Relaxed surfaces of LiCu2PSe4 (Pmn21)

Miller indices refer to the conventional cell with roughly a = 7.8 Å, b = 6.7 Å, c = 6.5 Å. A slab's termination, or an adsorbate's site, needn't be the most stable one. Unless it was free, the lattice is the bulk crystal's, which may come from another functional.

A (221) slab (20 Cu, 10 Li, 10 P and 40 Se atoms), relaxed in r2SCAN+rVV10 with the first 41 atoms held:
80
Lattice="10.3376 0 0 4.2053 13.7302 0 0 0 28.5268" pbc="T T F"
Se 10.326 1.196 11.368
Se 7.505 7.986 11.557
Se 5.898 4.49 11.716
P 3.822 5.341 11.664
Li 10.967 12.106 11.788
Se 13.415 11.28 11.905
Li 2.437 1.716 12.021
P 9.582 8.568 12.18
Se 3.926 7.477 12.378
Se 6.739 0.731 12.755
Cu 7.432 11.792 12.837
Se 2.459 4.091 12.937
Cu 10.555 4.91 12.88
Se 9.478 10.61 13.128
Cu 8.982 1.287 13.358
Cu 5.972 8.135 13.402
Se 10.326 7.122 13.727
Se 3.3 0.182 13.916
P 3.822 11.267 14.023
Li 6.762 4.302 14.147
Se 5.898 10.416 14.075
Se 9.21 3.476 14.264
Li 2.437 7.642 14.38
P 5.377 0.764 14.539
Se 14.264 13.402 14.737
Se 6.739 6.657 15.114
Cu 3.226 3.988 15.196
Cu 10.555 10.836 15.24
Se 12.797 10.017 15.296
Se 5.272 2.806 15.487
Cu 8.982 7.213 15.717
Cu 1.767 0.331 15.761
Se 10.326 13.048 16.086
Se 3.3 6.108 16.275
Se 1.693 2.612 16.434
P 9.954 3.463 16.382
Li 6.762 10.228 16.506
Se 9.21 9.402 16.623
Li 12.775 13.568 16.739
P 5.377 6.69 16.898
Se 10.058 5.598 17.096
Se 7.218 13.148 7.254
Li 4.851 13.705 7.871
Se 10.857 2.593 8.005
Se 13.409 11.887 8.494
Cu 11.931 13.595 9.048
Se 7.501 2.169 9.152
Cu 2.483 3.162 9.154
P 7.902 13.161 9.272
Se 10.02 12.247 9.371
Se 3.289 5.34 9.507
Li 11.302 6.115 9.505
Cu 11.875 10.516 9.549
P 9.578 2.624 9.791
Se 3.944 1.585 10.027
Se 10.869 8.503 10.269
Cu 4.261 12.747 10.364
Se 6.566 11.931 10.594
Se 9.656 4.734 10.666
Cu 6.011 2.186 11.03
Cu 7.689 5.766 11.136
Cu 12.915 9.051 11.332
Cu 6.739 3.387 17.197
Se 6.543 12.524 17.436
Cu 3.107 10.043 17.601
Se 8.718 2.273 17.746
Cu 11.969 6.736 17.696
Se 5.155 8.744 17.832
Cu 8.789 12.493 17.778
Se 6.03 5.244 18.437
Li 8.273 6.273 18.699
Se 13.508 12.142 18.691
P 10.006 9.466 18.753
Se 12.049 8.621 18.968
P 5.228 12.716 19.335
Se 10.176 11.568 19.422
Cu 6.649 9.228 19.498
Se 8.697 8.312 20.169
Se 5.843 11.056 20.731
Li 8.275 10.926 20.871
